Relaxed surfaces of W7N8 (Cmmm)

Miller indices refer to the conventional cell with roughly a = 4.1 Å, b = 20.6 Å, c = 4.1 Å. A slab's termination, or an adsorbate's site, needn't be the most stable one. Unless it was free, the lattice is the bulk crystal's, which may come from another functional.

A (010) slab with O added as an adsorbate (16 N, 1 O and 14 W atoms), relaxed in r2SCAN with the first 18 atoms held:
31
Lattice="4.0458 4.1221 0 -4.0458 4.1221 0 0 0 23.0876" pbc="T T F"
N 0 2.061 6.184
N -2.023 4.122 6.18
N 2.023 4.122 6.18
N 0 6.183 6.184
W 0 0 6.289
W 0 4.122 6.289
W 0 2.061 8.168
W -2.023 4.122 8.184
W 2.023 4.122 8.184
W 0 6.183 8.168
N -2.023 2.061 8.276
N 2.023 2.061 8.276
W 0 0 10.294
N 0 2.061 10.294
N -2.023 4.122 10.294
W 0 4.122 10.294
N 2.023 4.122 10.294
N 0 6.183 10.294
W 0 6.102 12.322
N -2.026 6.174 12.342
N 2.026 6.174 12.342
W 0 2.148 12.395
W -1.962 4.125 12.394
W 1.962 4.125 12.394
N 0 1.976 14.34
N -2.07 4.105 14.344
N 2.07 4.105 14.344
W 0 4.291 14.332
N 0 6.191 14.382
W 0 0.095 14.883
O 0 0.119 16.575

A (010) slab (16 N and 14 W atoms), relaxed in r2SCAN with the first 18 atoms held:
30
Lattice="4.0458 4.1221 0 -4.0458 4.1221 0 0 0 23.0876" pbc="T T F"
N 0 2.061 6.184
N -2.023 4.122 6.18
N 2.023 4.122 6.18
N 0 6.183 6.184
W 0 0 6.289
W 0 4.122 6.289
W 0 2.061 8.168
W -2.023 4.122 8.184
W 2.023 4.122 8.184
W 0 6.183 8.168
N -2.023 2.061 8.276
N 2.023 2.061 8.276
W 0 0 10.294
N 0 2.061 10.294
N -2.023 4.122 10.294
W 0 4.122 10.294
N 2.023 4.122 10.294
N 0 6.183 10.294
N -2.023 6.176 12.309
N 2.023 6.176 12.309
W 0 2.046 12.407
W -2.023 4.124 12.402
W 2.023 4.124 12.402
W 0 6.168 12.407
W 0 0.057 14.299
W 0 4.18 14.299
N 0 2.039 14.404
N -2.023 4.105 14.406
N 2.023 4.105 14.406
N 0 6.161 14.404
